Relaxed crystal structures

CdZn15O16 (Cm), relaxed in r2SCANh:
{"group": "Cm", "cell": {"a": 10.454, "b": 13.011, "c": 7.685, "beta": 132.84}, "sites": [["Cd", "2a", 0, 0, 0], ["Zn", "2a", 0.0872, 0, 0.6626], ["Zn", "2a", 0.5008, 0, 0.9973], ["Zn", "2a", 0.576, 0, 0.6596], ["Zn", "4b", 0.0013, 0.2507, 0.9996], ["Zn", "4b", 0.0846, 0.2497, 0.6673], ["Zn", "4b", 0.2483, 0.3741, 0.4947], ["Zn", "4b", 0.2539, 0.1281, 0.5057], ["Zn", "4b", 0.3306, 0.3734, 0.1687], ["Zn", "4b", 0.3401, 0.1265, 0.1683], ["O", "2a", 0.2082, 0, 0], ["O", "2a", 0.2769, 0, 0.6627], ["O", "2a", 0.6931, 0, 0.9984], ["O", "2a", 0.7523, 0, 0.6368], ["O", "4b", 0.0254, 0.1358, 0.1833], ["O", "4b", 0.026, 0.3755, 0.1622], ["O", "4b", 0.1899, 0.2486, 0.9989], ["O", "4b", 0.2754, 0.2524, 0.6702], ["O", "4b", 0.4388, 0.1268, 0.4973], ["O", "4b", 0.4419, 0.3755, 0.5034]]}

Zn15PtO16 (Cm), relaxed in r2SCANh:
{"group": "Cm", "cell": {"a": 10.545, "b": 12.907, "c": 7.562, "beta": 132.42}, "sites": [["Zn", "2a", 0, 0, 0], ["Zn", "2a", 0.0682, 0, 0.6611], ["Zn", "2a", 0.4727, 0, 0.9905], ["Zn", "4b", 0.0644, 0.2524, 0.6717], ["Zn", "4b", 0.215, 0.1324, 0.4809], ["Zn", "4b", 0.2317, 0.3783, 0.5006], ["Zn", "4b", 0.3139, 0.3743, 0.166], ["Zn", "4b", 0.322, 0.1249, 0.1744], ["Zn", "4b", 0.4784, 0.2487, 0.9936], ["Pt", "2a", 0.5687, 0, 0.733], ["O", "2a", 0.2902, 0, 0.9974], ["O", "2a", 0.3294, 0, 0.6276], ["O", "2a", 0.8311, 0, 0.029], ["O", "2a", 0.8795, 0, 0.6597], ["O", "4b", 0.0363, 0.129, 0.4964], ["O", "4b", 0.0462, 0.3767, 0.5042], ["O", "4b", 0.1217, 0.3768, 0.159], ["O", "4b", 0.1275, 0.1294, 0.157], ["O", "4b", 0.2937, 0.2496, 0.999], ["O", "4b", 0.3702, 0.2506, 0.6576]]}

Zn15PtO16 (Cm), no spin, relaxed in r2SCANh:
{"group": "Cm", "cell": {"a": 10.554, "b": 12.938, "c": 7.53, "beta": 132.46}, "sites": [["Zn", "2a", 0.012, 0, 0], ["Zn", "2a", 0.0779, 0, 0.6619], ["Zn", "2a", 0.4815, 0, 0.9931], ["Zn", "4b", 0.0759, 0.2515, 0.6738], ["Zn", "4b", 0.2274, 0.1326, 0.4833], ["Zn", "4b", 0.2408, 0.3785, 0.5031], ["Zn", "4b", 0.3257, 0.3738, 0.1664], ["Zn", "4b", 0.3353, 0.1248, 0.1811], ["Zn", "4b", 0.4896, 0.2485, 0.9949], ["Pt", "2a", 0.5844, 0, 0.7582], ["O", "2a", 0.3008, 0, 1.0002], ["O", "2a", 0.3429, 0, 0.6266], ["O", "2a", 0.8421, 0, 1.0267], ["O", "2a", 0.8887, 0, 0.6578], ["O", "4b", 0.0484, 0.1279, 0.4977], ["O", "4b", 0.0583, 0.3753, 0.5093], ["O", "4b", 0.1322, 0.3777, 0.158], ["O", "4b", 0.1377, 0.1295, 0.1567], ["O", "4b", 0.3062, 0.2487, 1.0022], ["O", "4b", 0.3807, 0.2512, 0.6574]]}

Zn15NiO16 (Cm), relaxed in r2SCANh:
{"group": "Cm", "cell": {"a": 10.352, "b": 12.889, "c": 7.632, "beta": 132.49}, "sites": [["Zn", "2a", 0, 0, 0], ["Zn", "2a", 0.0802, 0, 0.6635], ["Zn", "2a", 0.498, 0, 0.9943], ["Zn", "4b", 0.0814, 0.2512, 0.6644], ["Zn", "4b", 0.246, 0.375, 0.4962], ["Zn", "4b", 0.2498, 0.1244, 0.4973], ["Zn", "4b", 0.3307, 0.1244, 0.1622], ["Zn", "4b", 0.334, 0.3737, 0.17], ["Zn", "4b", 0.4974, 0.25, 0.9964], ["Ni", "2a", 0.5915, 0, 0.6748], ["O", "2a", 0.3065, 0, 0.9932], ["O", "2a", 0.3951, 0, 0.6632], ["O", "2a", 0.8147, 0, 0.0105], ["O", "2a", 0.8898, 0, 0.6653], ["O", "4b", 0.0535, 0.3766, 0.4933], ["O", "4b", 0.0597, 0.1257, 0.5], ["O", "4b", 0.1411, 0.1254, 0.1642], ["O", "4b", 0.1407, 0.375, 0.1647], ["O", "4b", 0.3064, 0.2505, 0.9959], ["O", "4b", 0.3903, 0.2504, 0.6639]]}

Zn15BO16 (Cm), relaxed in r2SCANh:
{"group": "Cm", "cell": {"a": 10.319, "b": 12.743, "c": 7.551, "beta": 133.02}, "sites": [["Zn", "2a", 0, 0, 0], ["Zn", "2a", 0.0981, 0, 0.6739], ["Zn", "2a", 0.5191, 0, 0.0037], ["Zn", "4b", 0.0156, 0.2494, 0.0153], ["Zn", "4b", 0.0984, 0.2517, 0.6806], ["Zn", "4b", 0.2597, 0.3781, 0.5166], ["Zn", "4b", 0.273, 0.1225, 0.5148], ["Zn", "4b", 0.3423, 0.3763, 0.1699], ["Zn", "4b", 0.3514, 0.1192, 0.1872], ["B", "2a", 0.5961, 0, 0.6791], ["O", "2a", 0.3309, 0, 0.0065], ["O", "2a", 0.4491, 0, 0.6788], ["O", "2a", 0.7736, 0, 0.9393], ["O", "2a", 0.9116, 0, 0.6772], ["O", "4b", 0.0767, 0.1268, 0.5041], ["O", "4b", 0.0794, 0.4022, 0.5497], ["O", "4b", 0.1555, 0.1212, 0.1758], ["O", "4b", 0.1595, 0.3752, 0.1844], ["O", "4b", 0.3264, 0.2465, 0.0188], ["O", "4b", 0.4059, 0.2516, 0.677]]}

Zn15PtO16 (Cm), relaxed in PBEsol:
{"group": "Cm", "cell": {"a": 10.557, "b": 12.904, "c": 7.565, "beta": 132.49}, "sites": [["Zn", "2a", 0, 0, 0], ["Zn", "2a", 0.0647, 0, 0.6582], ["Zn", "2a", 0.472, 0, 0.9859], ["Zn", "4b", 0.0605, 0.2527, 0.6706], ["Zn", "4b", 0.2122, 0.1326, 0.4791], ["Zn", "4b", 0.2277, 0.3788, 0.5024], ["Zn", "4b", 0.3076, 0.3741, 0.1624], ["Zn", "4b", 0.3205, 0.124, 0.1734], ["Zn", "4b", 0.4752, 0.2489, 0.993], ["Pt", "2a", 0.5734, 0, 0.7471], ["O", "2a", 0.2892, 0, 0.9937], ["O", "2a", 0.3287, 0, 0.62], ["O", "2a", 0.8327, 0, 0.0319], ["O", "2a", 0.8772, 0, 0.6589], ["O", "4b", 0.0329, 0.1294, 0.4935], ["O", "4b", 0.0426, 0.3789, 0.5068], ["O", "4b", 0.119, 0.3759, 0.1621], ["O", "4b", 0.1256, 0.1295, 0.1549], ["O", "4b", 0.2907, 0.2491, 0.9981], ["O", "4b", 0.3665, 0.2511, 0.6565]]}

Zn15BeO16 (Cm), relaxed in r2SCANh:
{"group": "Cm", "cell": {"a": 10.291, "b": 12.77, "c": 7.554, "beta": 132.92}, "sites": [["Zn", "2a", 0, 0, 0], ["Zn", "2a", 0.0961, 0, 0.6735], ["Zn", "2a", 0.516, 0, 0.0021], ["Zn", "4b", 0.0134, 0.2496, 0.0113], ["Zn", "4b", 0.0958, 0.2523, 0.6751], ["Zn", "4b", 0.2566, 0.3773, 0.5124], ["Zn", "4b", 0.2704, 0.1222, 0.5129], ["Zn", "4b", 0.342, 0.3769, 0.168], ["Zn", "4b", 0.3507, 0.1207, 0.1858], ["Be", "2a", 0.5937, 0, 0.6772], ["O", "2a", 0.3267, 0, 0.0055], ["O", "2a", 0.43, 0, 0.6763], ["O", "2a", 0.7913, 0, 0.967], ["O", "2a", 0.9081, 0, 0.6744], ["O", "4b", 0.0739, 0.126, 0.5039], ["O", "4b", 0.0744, 0.3907, 0.5329], ["O", "4b", 0.1532, 0.1224, 0.1735], ["O", "4b", 0.1574, 0.3748, 0.1809], ["O", "4b", 0.3233, 0.2471, 0.0139], ["O", "4b", 0.4038, 0.2515, 0.6747]]}

HgZn15O16 (Cm), relaxed in r2SCANh:
{"group": "Cm", "cell": {"a": 10.491, "b": 13.016, "c": 7.7, "beta": 132.91}, "sites": [["Hg", "2a", 0, 0, 0], ["Zn", "2a", 0.0835, 0, 0.661], ["Zn", "2a", 0.4956, 0, 0.9989], ["Zn", "2a", 0.5711, 0, 0.6614], ["Zn", "4b", 0.0814, 0.2493, 0.6688], ["Zn", "4b", 0.245, 0.3735, 0.496], ["Zn", "4b", 0.2511, 0.1282, 0.5078], ["Zn", "4b", 0.3251, 0.3739, 0.1691], ["Zn", "4b", 0.3393, 0.1278, 0.1716], ["Zn", "4b", 0.4978, 0.2497, 0.9999], ["O", "2a", 0.213, 0, 0.0018], ["O", "2a", 0.2735, 0, 0.663], ["O", "2a", 0.6872, 0, 0.9991], ["O", "2a", 0.7419, 0, 0.63], ["O", "4b", 0.0212, 0.1384, 0.1886], ["O", "4b", 0.0233, 0.3749, 0.1635], ["O", "4b", 0.1859, 0.2484, 0.0001], ["O", "4b", 0.2717, 0.2525, 0.6721], ["O", "4b", 0.4349, 0.1272, 0.4986], ["O", "4b", 0.438, 0.3757, 0.5049]]}

MgZn15O16 (Cm), relaxed in r2SCANh:
{"group": "Cm", "cell": {"a": 10.377, "b": 12.932, "c": 7.634, "beta": 132.82}, "sites": [["Mg", "2a", 0, 0, 0], ["Zn", "2a", 0.0813, 0, 0.6649], ["Zn", "2a", 0.4972, 0, 0.999], ["Zn", "2a", 0.5824, 0, 0.6677], ["Zn", "4b", 0.0825, 0.2498, 0.6666], ["Zn", "4b", 0.2493, 0.1256, 0.4997], ["Zn", "4b", 0.249, 0.3755, 0.4992], ["Zn", "4b", 0.3324, 0.1256, 0.1676], ["Zn", "4b", 0.3316, 0.3756, 0.1655], ["Zn", "4b", 0.4998, 0.25, 0.0009], ["O", "2a", 0.3071, 0, 1], ["O", "2a", 0.3914, 0, 0.6663], ["O", "2a", 0.8103, 0, 0.9995], ["O", "2a", 0.8923, 0, 0.6677], ["O", "4b", 0.0584, 0.125, 0.4992], ["O", "4b", 0.0589, 0.375, 0.5004], ["O", "4b", 0.1414, 0.1247, 0.1662], ["O", "4b", 0.1415, 0.3754, 0.1659], ["O", "4b", 0.3087, 0.2501, 0], ["O", "4b", 0.3922, 0.2504, 0.6669]]}

Zn15PdO16 (Cm), relaxed in r2SCANh:
{"group": "Cm", "cell": {"a": 10.363, "b": 12.922, "c": 7.686, "beta": 132.23}, "sites": [["Zn", "2a", 0, 0, 0], ["Zn", "2a", 0.0744, 0, 0.6569], ["Zn", "2a", 0.4934, 0, 0.9912], ["Zn", "4b", 0.0765, 0.2525, 0.6589], ["Zn", "4b", 0.2421, 0.1251, 0.4894], ["Zn", "4b", 0.2432, 0.3738, 0.4882], ["Zn", "4b", 0.3208, 0.1257, 0.1466], ["Zn", "4b", 0.3328, 0.3714, 0.172], ["Zn", "4b", 0.4919, 0.2498, 0.9889], ["Pd", "2a", 0.5994, 0, 0.6782], ["O", "2a", 0.2986, 0, 0.9848], ["O", "2a", 0.3825, 0, 0.6591], ["O", "2a", 0.836, 0, 0.0464], ["O", "2a", 0.883, 0, 0.6623], ["O", "4b", 0.0433, 0.369, 0.468], ["O", "4b", 0.056, 0.1265, 0.5001], ["O", "4b", 0.1353, 0.3748, 0.1579], ["O", "4b", 0.1375, 0.1268, 0.1601], ["O", "4b", 0.2996, 0.2526, 0.9859], ["O", "4b", 0.386, 0.2496, 0.6591]]}

Zn15BeO16 (Cm), relaxed in LDA:
{"group": "Cm", "cell": {"a": 10.209, "b": 12.596, "c": 7.471, "beta": 133.07}, "sites": [["Zn", "2a", 0, 0, 0], ["Zn", "2a", 0.0958, 0, 0.6732], ["Zn", "2a", 0.5152, 0, 0.001], ["Zn", "4b", 0.0132, 0.2496, 0.0107], ["Zn", "4b", 0.0955, 0.2523, 0.6742], ["Zn", "4b", 0.256, 0.3771, 0.5116], ["Zn", "4b", 0.2702, 0.1219, 0.5129], ["Zn", "4b", 0.3421, 0.3771, 0.1677], ["Zn", "4b", 0.3509, 0.121, 0.1857], ["Be", "2a", 0.5943, 0, 0.6766], ["O", "2a", 0.3273, 0, 0.0052], ["O", "2a", 0.431, 0, 0.6759], ["O", "2a", 0.7921, 0, 0.9666], ["O", "2a", 0.9084, 0, 0.6739], ["O", "4b", 0.0745, 0.1261, 0.5035], ["O", "4b", 0.0752, 0.3906, 0.5324], ["O", "4b", 0.1541, 0.1224, 0.1733], ["O", "4b", 0.1581, 0.3748, 0.1804], ["O", "4b", 0.3239, 0.2471, 0.0133], ["O", "4b", 0.4045, 0.2515, 0.6739]]}
